Relaxed structures: Pbcn MgTe2O5(110) on Fm-3m PbS(110)

1 cell of MgTe2O5(110) on 3 of PbS(110), with [001] along [001]; the film is strained by +0.1% and −1.6% in the plane and +0.2% along its normal. The learned potential PET-MAD placed the film on the substrate, for up to three pairs of terminations. DFT then relaxed up to 6 Å on each side of the interface, with the rest of the substrate held and the rest of the film rigid, and the same atoms of each slab alone.

The interface (16 Mg, 80 O, 33 Pb, 33 S and 32 Te atoms), relaxed in r2SCAN+rVV10:
194
Lattice="0 5.9444 0 -12.6099 0 0 0 0 60.48" pbc="T T F"
Pb -12.608 0.223 6.785
Pb -8.405 0.223 6.785
Pb -4.202 0.223 6.785
S -8.409 2.885 6.86
S -4.206 2.885 6.86
S -0.003 2.885 6.86
S -10.508 0.034 8.635
S -6.305 0.034 8.635
S -2.101 0.034 8.635
Pb -10.51 3.016 8.703
Pb -6.307 3.016 8.703
Pb -2.104 3.016 8.703
Pb -8.408 0.081 11.006
Pb -4.205 0.081 11.006
Pb -0.002 0.081 11.006
S -12.608 2.871 11.033
S -8.404 2.871 11.033
S -4.201 2.871 11.033
S -10.508 0 13.029
S -6.305 0 13.029
S -2.102 0 13.029
Pb -10.508 2.972 13.029
Pb -6.305 2.972 13.029
Pb -2.102 2.972 13.029
Pb -8.407 0 15.13
Pb -4.203 0 15.13
Pb 0 0 15.13
S -8.407 2.972 15.13
S -4.203 2.972 15.13
S 0 2.972 15.13
S -10.508 0 17.232
S -6.305 0 17.232
S -2.102 0 17.232
Pb -10.508 2.972 17.232
Pb -6.305 2.972 17.232
Pb -2.102 2.972 17.232
Pb -8.407 0 19.334
Pb -4.203 0 19.334
Pb 0 0 19.334
S -8.407 2.972 19.334
S -4.203 2.972 19.334
S 0 2.972 19.334
S -10.508 0 21.435
S -6.305 0 21.435
S -2.102 0 21.435
Pb -10.508 2.972 21.435
Pb -6.305 2.972 21.435
Pb -2.102 2.972 21.435
Pb -0.017 0.021 23.426
S -4.211 2.973 23.435
Pb -4.202 0.001 23.5
S -12.567 2.927 23.497
S -8.461 3.002 23.529
Pb -8.385 5.931 23.458
S -6.285 5.87 25.62
Pb -6.313 2.936 25.684
Pb -2.051 2.952 25.711
S -2.202 5.85 25.682
S -10.379 0.096 25.792
Pb -10.477 3.103 25.857
Pb -12.596 0.074 27.57
Pb -8.308 0.227 27.607
S -4.185 2.698 27.568
S -8.307 2.946 27.716
S -0.142 3.278 27.74
Pb -4.239 5.701 27.657
O -5.817 4.298 29.722
O -9.639 4.892 29.652
O -3.014 4.516 29.782
O -12.311 5.509 30.022
Mg -7.748 4.332 30.073
Mg -1.098 4.149 30.186
Te -4.373 3.309 30.288
Te -10.681 5.893 30.823
O -7.444 0.244 30.937
O -0.593 2.5 31.059
O -7.982 3.548 31.872
O -4.402 4.122 32.146
O -1.607 4.749 32.158
O -10.691 4.655 32.29
Te -9.56 2.855 32.546
Te -3.201 5.683 32.49
Te -7.093 0.013 32.721
Te -0.639 2.744 32.881
O -5.714 1.337 32.974
O -11.889 1.25 33.063
O -8.58 1.042 33.303
O -2.134 1.712 33.283
O -9.366 3.237 34.348
O -3.201 5.466 34.339
Te -5.912 2.825 34.384
Te -12.191 5.816 34.41
O -4.26 2.493 35.138
O -10.58 0.152 35.266
Mg -2.645 1.324 35.29
Mg -8.936 1.366 35.353
O -0.574 1.049 35.511
O -6.915 1.775 35.57
O -11.884 3.844 35.765
O -5.611 4.566 35.822
Mg -9.874 4.273 36.008
Mg -3.559 4.276 36.016
O -1.931 3.132 36.186
O -8.267 5.541 36.179
Te -0.259 2.775 36.923
Te -6.596 5.75 36.945
O -3.069 0.135 36.952
O -9.359 2.505 36.957
O -4.019 3.832 38.047
O -10.372 4.621 38.07
O -0.599 4.311 38.271
O -6.871 4.382 38.329
Te -5.51 2.822 38.52
Te -11.861 5.726 38.526
Te -9.282 2.787 38.787
Te -2.935 5.833 38.784
O -7.927 1.233 38.981
O -1.588 1.305 39.041
O -4.421 0.999 39.238
O -10.775 1.782 39.263
O -5.445 3.108 40.35
Te -1.928 2.84 40.387
O -11.727 5.484 40.359
Te -8.204 5.807 40.367
O -6.531 0.076 41.13
O -0.256 2.485 41.123
Mg -11.237 1.343 41.292
Mg -4.926 1.346 41.303
O -9.183 1.049 41.489
O -2.914 1.775 41.548
O -7.883 3.844 41.743
O -1.61 4.566 41.8
Mg -12.167 4.276 41.994
Mg -5.873 4.273 41.986
O -10.54 3.132 42.165
O -4.266 5.541 42.157
O -11.678 0.135 42.93
O -5.358 2.505 42.935
Te -8.868 2.775 42.901
Te -2.595 5.75 42.923
O -0.018 3.832 44.025
O -6.371 4.621 44.048
O -9.208 4.311 44.249
O -2.87 4.382 44.307
Te -1.509 2.822 44.498
Te -7.861 5.726 44.505
Te -5.281 2.787 44.765
Te -11.544 5.833 44.762
O -3.926 1.233 44.959
O -10.197 1.305 45.02
O -0.42 0.999 45.217
O -6.774 1.782 45.241
O -1.444 3.108 46.328
O -7.726 5.484 46.337
Te -4.203 5.807 46.345
Te -10.537 2.84 46.365
O -2.53 0.076 47.108
O -8.864 2.485 47.101
Mg -7.236 1.343 47.27
Mg -0.925 1.346 47.281
O -5.182 1.049 47.467
O -11.523 1.775 47.526
O -3.882 3.844 47.721
O -10.219 4.566 47.779
Mg -8.166 4.276 47.972
Mg -1.872 4.273 47.964
O -6.552 3.116 48.103
O -0.228 5.478 48.064
O -7.623 0.149 48.94
Te -4.904 2.796 48.902
Te -11.211 5.74 48.912
O -1.331 2.469 48.953
O -8.615 3.911 49.981
O -2.291 4.652 49.965
O -5.172 4.303 50.235
O -11.483 4.329 50.273
Te -10.125 2.882 50.459
Te -3.801 5.686 50.452
Te -1.277 2.825 50.787
Te -7.574 5.76 50.779
O -0.098 1.117 51.117
O -6.397 1.493 51.132
O -9.199 0.65 51.219
O -2.9 2.025 51.256
O -9.988 3.093 52.281
O -3.645 5.479 52.275
Te -0.204 0.116 52.814
Te -6.502 2.494 52.827
Mg -9.587 1.334 53.064
Mg -3.271 1.291 53.074
O -11.259 0.636 53.643
O -1.423 1.234 53.662
O -7.745 1.39 53.663
O -4.959 1.955 53.663

The strained slab of Pbcn MgTe2O5(110) alone (16 Mg, 80 O and 32 Te atoms), relaxed in r2SCAN+rVV10:
128
Lattice="0 5.9444 0 -12.6099 0 0 0 0 38.4" pbc="T T F"
O -5.812 3.66 7.203
O -3.04 4.178 7.193
O -9.359 4.427 7.202
O -12.124 4.985 7.232
Mg -7.503 4.344 7.772
Mg -1.19 4.262 7.778
Te -4.284 3.105 8.037
Te -10.581 5.522 8.052
O -7.118 0.145 8.594
O -0.777 2.514 8.582
O -7.889 3.581 9.583
O -1.597 4.971 9.619
O -4.379 4.117 9.711
O -10.673 4.522 9.734
Te -9.507 2.804 10.058
Te -3.21 5.796 10.066
Te -0.659 2.719 10.398
Te -6.989 5.89 10.411
O -11.908 1.294 10.586
O -5.614 1.306 10.63
O -8.496 0.981 10.874
O -2.167 1.696 10.862
O -9.452 3.161 11.884
O -3.162 5.458 11.896
Te -12.175 5.829 11.937
Te -5.874 2.814 11.953
O -4.234 2.489 12.748
O -10.558 0.149 12.785
Mg -2.63 1.32 12.888
Mg -8.92 1.366 12.894
O -0.557 1.047 13.067
O -6.898 1.773 13.126
O -11.867 3.842 13.321
O -5.594 4.564 13.379
Mg -9.857 4.271 13.564
Mg -3.542 4.274 13.572
O -1.914 3.13 13.743
O -8.25 5.539 13.735
O -3.052 0.133 14.508
O -9.342 2.503 14.513
Te -0.242 2.773 14.479
Te -6.579 5.748 14.501
O -4.002 3.83 15.603
O -10.355 4.619 15.627
O -0.582 4.309 15.827
O -6.854 4.38 15.885
Te -5.493 2.82 16.076
Te -11.845 5.724 16.083
Te -9.265 2.785 16.343
Te -2.918 5.831 16.34
O -7.91 1.231 16.537
O -1.571 1.302 16.598
O -4.404 0.997 16.795
O -10.758 1.78 16.819
Te -1.911 2.838 17.943
O -5.428 3.106 17.906
O -11.71 5.482 17.915
Te -8.187 5.804 17.923
O -6.514 0.074 18.686
O -0.239 2.482 18.679
Mg -11.22 1.341 18.849
Mg -4.909 1.344 18.859
O -9.166 1.047 19.045
O -2.897 1.773 19.104
O -7.866 3.842 19.299
O -1.593 4.564 19.357
Mg -5.856 4.271 19.542
Mg -12.15 4.274 19.55
O -10.523 3.13 19.721
O -4.249 5.539 19.713
O -11.661 0.133 20.486
O -5.341 2.503 20.492
Te -8.851 2.773 20.457
Te -2.578 5.748 20.479
O -0.001 3.83 21.581
O -6.354 4.619 21.605
O -9.191 4.309 21.806
O -2.853 4.38 21.863
Te -1.492 2.82 22.054
Te -7.844 5.724 22.061
Te -5.264 2.785 22.322
Te -11.527 5.831 22.318
O -3.909 1.231 22.515
O -10.18 1.302 22.576
O -0.403 0.997 22.773
O -6.757 1.78 22.797
Te -10.52 2.838 23.922
O -1.427 3.106 23.884
O -7.709 5.482 23.893
Te -4.186 5.804 23.901
O -2.513 0.074 24.665
O -8.848 2.482 24.657
Mg -7.219 1.341 24.827
Mg -0.908 1.344 24.837
O -5.165 1.047 25.023
O -11.506 1.773 25.082
O -3.865 3.842 25.277
O -10.202 4.564 25.335
Mg -8.149 4.274 25.529
Mg -1.855 4.271 25.521
O -0.21 5.476 25.62
O -6.535 3.114 25.659
O -7.606 0.147 26.497
O -1.314 2.467 26.51
Te -4.887 2.794 26.459
Te -11.194 5.738 26.468
O -8.598 3.909 27.537
O -2.274 4.65 27.521
O -11.466 4.327 27.829
O -5.155 4.301 27.792
Te -10.108 2.88 28.015
Te -3.784 5.684 28.008
Te -1.26 2.823 28.344
Te -7.558 5.758 28.335
O -0.081 1.115 28.673
O -6.38 1.491 28.688
O -9.182 0.648 28.776
O -2.883 2.023 28.812
O -9.971 3.091 29.837
O -3.628 5.477 29.831
Te -0.187 0.114 30.37
Te -6.485 2.492 30.383
Mg -9.57 1.332 30.62
Mg -3.254 1.289 30.63
O -11.242 0.634 31.199
O -1.406 1.232 31.218
O -7.728 1.388 31.219
O -4.942 1.953 31.22
